Relaxed surfaces of Li2YNdCa2F12 (C2)

Miller indices refer to the conventional cell with roughly a = 5.3 Å, b = 16.4 Å, c = 5.3 Å, beta = 90.3°. A slab's termination, or an adsorbate's site, needn't be the most stable one. Unless it was free, the lattice is the bulk crystal's, which may come from another functional.

A (001) slab (8 Ca, 48 F, 8 Li, 4 Nd and 4 Y atoms), relaxed in r2SCAN:
72
Lattice="5.3957 0 0 0 16.4028 0 0 0 26.0315" pbc="T T F"
Ca 5.217 5.532 7.998
Li 5.162 10.979 8.579
Li 5.167 16.301 8.585
F 3.897 4.15 8.918
F 1.019 1.209 9.039
F 1.14 4.167 8.967
F 1.133 6.915 8.953
F 3.786 1.307 9.09
F 3.938 6.813 9.1
F 3.819 9.504 9.101
F 0.941 9.638 9.121
F 1.059 12.211 9.11
F 3.888 12.164 9.1
F 3.86 15.158 9.111
F 1.096 15.099 9.183
Ca 5.099 13.67 10.302
Nd 5.205 2.673 10.371
Ca 2.439 5.521 10.359
Y 5.18 8.261 10.419
Nd 2.471 10.923 10.405
Y 2.474 16.369 10.356
F 0.85 6.675 11.54
F 4.204 1.029 11.642
F 1.581 1.643 11.563
F 3.773 4.124 11.57
F 1.525 9.142 11.641
F 4.324 9.883 11.639
F 1.063 4.169 11.696
F 3.647 7.044 11.676
F 0.963 12.219 11.748
F 3.58 14.948 11.692
F 3.666 12.389 11.816
F 0.939 15.218 11.767
Li 4.868 16.153 12.941
Ca 4.921 5.512 13.006
Li 4.96 11.249 12.967
Ca 2.18 13.714 13.026
Li 2.14 3.047 13.065
Li 2.233 7.951 13.09
F 3.435 4.188 14.216
F 0.742 4.017 14.284
F 3.52 6.747 14.339
F 0.766 7.016 14.264
F 0.642 12.37 14.336
F 0.18 0.941 14.39
F 2.777 1.682 14.393
F 2.897 9.231 14.39
F 3.453 15.246 14.356
F 0.124 9.844 14.468
F 3.328 12.325 14.462
F 0.855 14.877 14.492
Y 1.921 0.06 15.612
Nd 4.63 2.721 15.627
Ca 2.002 5.468 15.73
Y 4.627 8.168 15.675
Nd 1.895 10.875 15.661
Ca 4.661 13.723 15.672
F 0.609 6.898 16.848
F 3.282 1.302 16.93
F 0.764 1.437 16.911
F 0.646 4.01 16.922
F 3.213 3.962 16.931
F 3.241 6.956 16.92
F 3.315 9.509 16.942
F 3.163 15.014 16.932
F 0.686 9.41 16.993
F 0.565 12.368 17.064
F 3.204 12.351 17.113
F 0.572 15.116 17.078
Li 1.933 8.1 17.446
Li 1.939 2.778 17.452
Ca 1.884 13.733 18.034
